Relaxed point defects in Co3Ni (P63/mmc)

Each is one defect in a periodic cell, named by the atoms that it adds and removes. Nearby atoms may have rearranged, and its site needn't be the most stable one. Unless it was free, the lattice is the bulk crystal's, which may come from another functional.

Cu in place of one Co atom (Co47CuNi16, net moment 95.1 μB), relaxed in r2SCAN:
64
Lattice="-2.4742 4.2854 -7.9987 2.4742 -4.2854 -7.9987 -4.9483 -8.5707 0" pbc="T T T"
Co -3.718 -9.277 -12.995
Co -4.947 -7.152 -12.994
Ni -2.47 -7.128 -13
Co -3.706 -4.985 -12.973
Co -1.234 -4.986 -12.974
Co -2.47 -2.863 -12.993
Ni 0.006 -2.852 -12.996
Co -1.223 -0.705 -12.997
Co -3.716 -7.858 -10.999
Ni -4.945 -5.709 -10.996
Co -2.471 -5.694 -10.985
Co -3.703 -3.572 -10.995
Co -1.243 -3.573 -11
Ni -2.47 -1.422 -10.996
Co 0.004 -1.413 -10.995
Co -1.221 0.711 -10.994
Co -2.473 -11.438 -8.999
Co -3.721 -9.276 -8.998
Co -1.232 -9.271 -9.021
Co -4.944 -7.152 -8.998
Ni -2.471 -7.138 -8.995
Co 0.004 -7.148 -9.001
Co -6.192 -4.991 -8.998
Co -3.697 -4.991 -8.995
Co -1.242 -4.991 -8.993
Co 1.251 -4.991 -8.997
Co -2.467 -2.867 -8.994
Ni 0.005 -2.854 -8.997
Ni -4.944 -2.843 -8.994
Co -3.708 -0.701 -9.02
Co -1.218 -0.706 -8.997
Ni -2.468 1.434 -8.998
Ni -2.461 -10 -6.997
Co -3.72 -7.859 -6.997
Co -1.234 -7.854 -6.997
Ni -4.945 -5.722 -6.997
Co -2.466 -5.702 -6.997
Ni 0.004 -5.715 -6.998
Co -6.203 -3.608 -6.997
Co -3.687 -3.605 -6.997
Co -1.24 -3.579 -6.997
Co 1.249 -3.581 -6.997
Cu -4.946 -1.449 -6.997
Ni -2.48 -1.427 -6.998
Co 0.004 -1.413 -6.997
Co -3.707 0.717 -6.998
Co -1.221 0.712 -6.998
Co -2.474 2.868 -6.997
Co -3.721 -9.276 -4.997
Co -4.944 -7.152 -4.997
Ni -2.471 -7.138 -5
Co -3.697 -4.991 -5
Co -1.242 -4.991 -5.001
Co -2.467 -2.867 -5.001
Ni 0.005 -2.854 -4.997
Co -1.218 -0.706 -4.998
Co -3.716 -7.858 -2.995
Ni -4.945 -5.709 -2.999
Co -2.471 -5.694 -3.01
Co -3.703 -3.572 -3
Co -1.243 -3.573 -2.995
Ni -2.47 -1.422 -2.999
Co 0.004 -1.413 -3
Co -1.221 0.711 -3.001

Cu in place of one Ni atom (Co48CuNi15, net moment 95.9 μB), relaxed in r2SCAN:
64
Lattice="-2.4742 4.2854 -7.9987 2.4742 -4.2854 -7.9987 -4.9483 -8.5707 0" pbc="T T T"
Co -3.716 -9.278 -12.998
Co -4.945 -7.158 -12.981
Ni -2.469 -7.14 -12.997
Co -3.691 -4.988 -12.98
Co -1.241 -4.992 -12.995
Co -2.47 -2.864 -12.995
Ni 0.004 -2.855 -12.998
Co -1.224 -0.707 -12.995
Co -3.718 -7.861 -10.997
Ni -4.945 -5.712 -10.988
Co -2.47 -5.699 -10.995
Co -3.696 -3.575 -10.995
Co -1.245 -3.576 -10.997
Ni -2.471 -1.426 -10.997
Co 0.003 -1.414 -10.999
Co -1.224 0.71 -10.994
Co -2.47 -11.443 -9.013
Co -3.723 -9.274 -9.013
Co -1.217 -9.273 -9.014
Co -4.944 -7.151 -8.996
Ni -2.47 -7.139 -8.996
Co 0.004 -7.15 -8.999
Co -6.191 -4.992 -8.996
Co -3.695 -4.99 -8.995
Co -1.244 -4.99 -8.997
Co 1.25 -4.992 -8.998
Ni -4.943 -2.855 -8.996
Co -2.47 -2.868 -8.997
Ni 0.003 -2.855 -8.998
Co -3.715 -0.707 -8.999
Co -1.224 -0.707 -8.998
Ni -2.471 1.43 -8.996
Cu -2.47 -9.997 -6.997
Co -3.722 -7.855 -6.998
Co -1.218 -7.855 -6.997
Ni -4.944 -5.712 -6.998
Co -2.47 -5.699 -6.997
Ni 0.003 -5.712 -6.997
Co -6.19 -3.581 -6.998
Co -3.696 -3.575 -6.997
Co -1.245 -3.576 -6.997
Co 1.248 -3.581 -6.997
Co -4.938 -1.413 -6.997
Ni -2.471 -1.427 -6.997
Co -0.003 -1.414 -6.997
Co -3.718 0.71 -6.997
Co -1.224 0.711 -6.997
Co -2.471 2.87 -6.997
Co -3.723 -9.274 -4.982
Co -4.944 -7.151 -4.999
Ni -2.47 -7.139 -4.999
Co -3.695 -4.99 -5
Co -1.244 -4.99 -4.997
Co -2.47 -2.868 -4.997
Ni 0.003 -2.855 -4.997
Co -1.224 -0.707 -4.997
Co -3.718 -7.861 -2.998
Ni -4.945 -5.712 -3.007
Co -2.47 -5.699 -3
Co -3.696 -3.575 -3
Co -1.245 -3.576 -2.997
Ni -2.471 -1.426 -2.998
Co 0.003 -1.415 -2.996
Co -1.223 0.71 -3.001
